Relaxed crystal structures

La4SiTe3 (I4/mmm), relaxed in r2SCAN+rVV10:
{"group": "I4/mmm", "cell": {"a": 6.414, "c": 12.846}, "sites": [["La", "4c", 0, 0.5, 0], ["La", "4e", 0, 0, 0.2352], ["Si", "2a", 0, 0, 0], ["Te", "2b", 0, 0, 0.5], ["Te", "4d", 0, 0.5, 0.25]]}

LaCoSiH (P4/nmm), relaxed in r2SCAN+rVV10:
{"group": "P4/nmm", "origin": 2, "cell": {"a": 3.913, "c": 8.174}, "sites": [["La", "2c", 0.25, 0.25, 0.6762], ["Co", "2a", 0.75, 0.25, 0], ["Si", "2c", 0.25, 0.25, 0.1381], ["H", "2b", 0.75, 0.25, 0.5]]}

La2ON (P4/mmm), relaxed in r2SCAN+rVV10:
{"group": "P4/mmm", "cell": {"a": 3.688, "c": 5.18}, "sites": [["La", "1a", 0, 0, 0], ["La", "1d", 0.5, 0.5, 0.5], ["N", "1c", 0.5, 0.5, 0], ["O", "1b", 0, 0, 0.5]]}

La2ON (R-3m), relaxed in r2SCAN+rVV10:
{"group": "R-3m", "cell": {"a": 3.68, "c": 18.009}, "sites": [["La", "6c", 0, 0, 0.2516], ["N", "3a", 0, 0, 0], ["O", "3b", 0, 0, 0.5]]}

LaZrN2 (R-3m), relaxed in r2SCAN+rVV10:
{"group": "R-3m", "cell": {"a": 3.376, "c": 17.646}, "sites": [["La", "3a", 0, 0, 0], ["Zr", "3b", 0, 0, 0.5], ["N", "6c", 0, 0, 0.235]]}

LaHfN2 (R-3m), relaxed in r2SCAN+rVV10:
{"group": "R-3m", "cell": {"a": 3.332, "c": 17.714}, "sites": [["La", "3a", 0, 0, 0], ["Hf", "3b", 0, 0, 0.5], ["N", "6c", 0, 0, 0.2333]]}

LaTiN2 (R-3m), relaxed in r2SCAN+rVV10:
{"group": "R-3m", "cell": {"a": 3.214, "c": 17.247}, "sites": [["La", "3a", 0, 0, 0], ["Ti", "3b", 0, 0, 0.5], ["N", "6c", 0, 0, 0.2309]]}

LaNiBH (P4/nmm), relaxed in r2SCAN+rVV10:
{"group": "P4/nmm", "origin": 2, "cell": {"a": 3.613, "c": 8.321}, "sites": [["La", "2c", 0.25, 0.25, 0.6918], ["Ni", "2a", 0.75, 0.25, 0], ["B", "2c", 0.25, 0.25, 0.1153], ["H", "2b", 0.75, 0.25, 0.5]]}

LaYON (R3m), relaxed in r2SCAN+rVV10:
{"group": "R3m", "cell": {"a": 3.504, "c": 17.733}, "sites": [["La", "3a", 0, 0, 0], ["Y", "3a", 0, 0, 0.5049], ["N", "3a", 0, 0, 0.2433], ["O", "3a", 0, 0, 0.7628]]}

LaZrN2 (P63/mmc), relaxed in r2SCAN+rVV10:
{"group": "P6_3/mmc", "cell": {"a": 3.365, "c": 11.774}, "sites": [["Zr", "2a", 0, 0, 0], ["La", "2d", "1/3", "2/3", 0.75], ["N", "4f", "1/3", "2/3", 0.1035]]}

LaZrN2 (Fd-3m), relaxed in r2SCAN+rVV10:
{"group": "Fd-3m", "origin": 2, "cell": {"a": 9.775}, "sites": [["La", "16c", 0, 0, 0], ["Zr", "16d", 0.5, 0.5, 0.5], ["N", "32e", 0.2641, 0.2641, 0.2641]]}
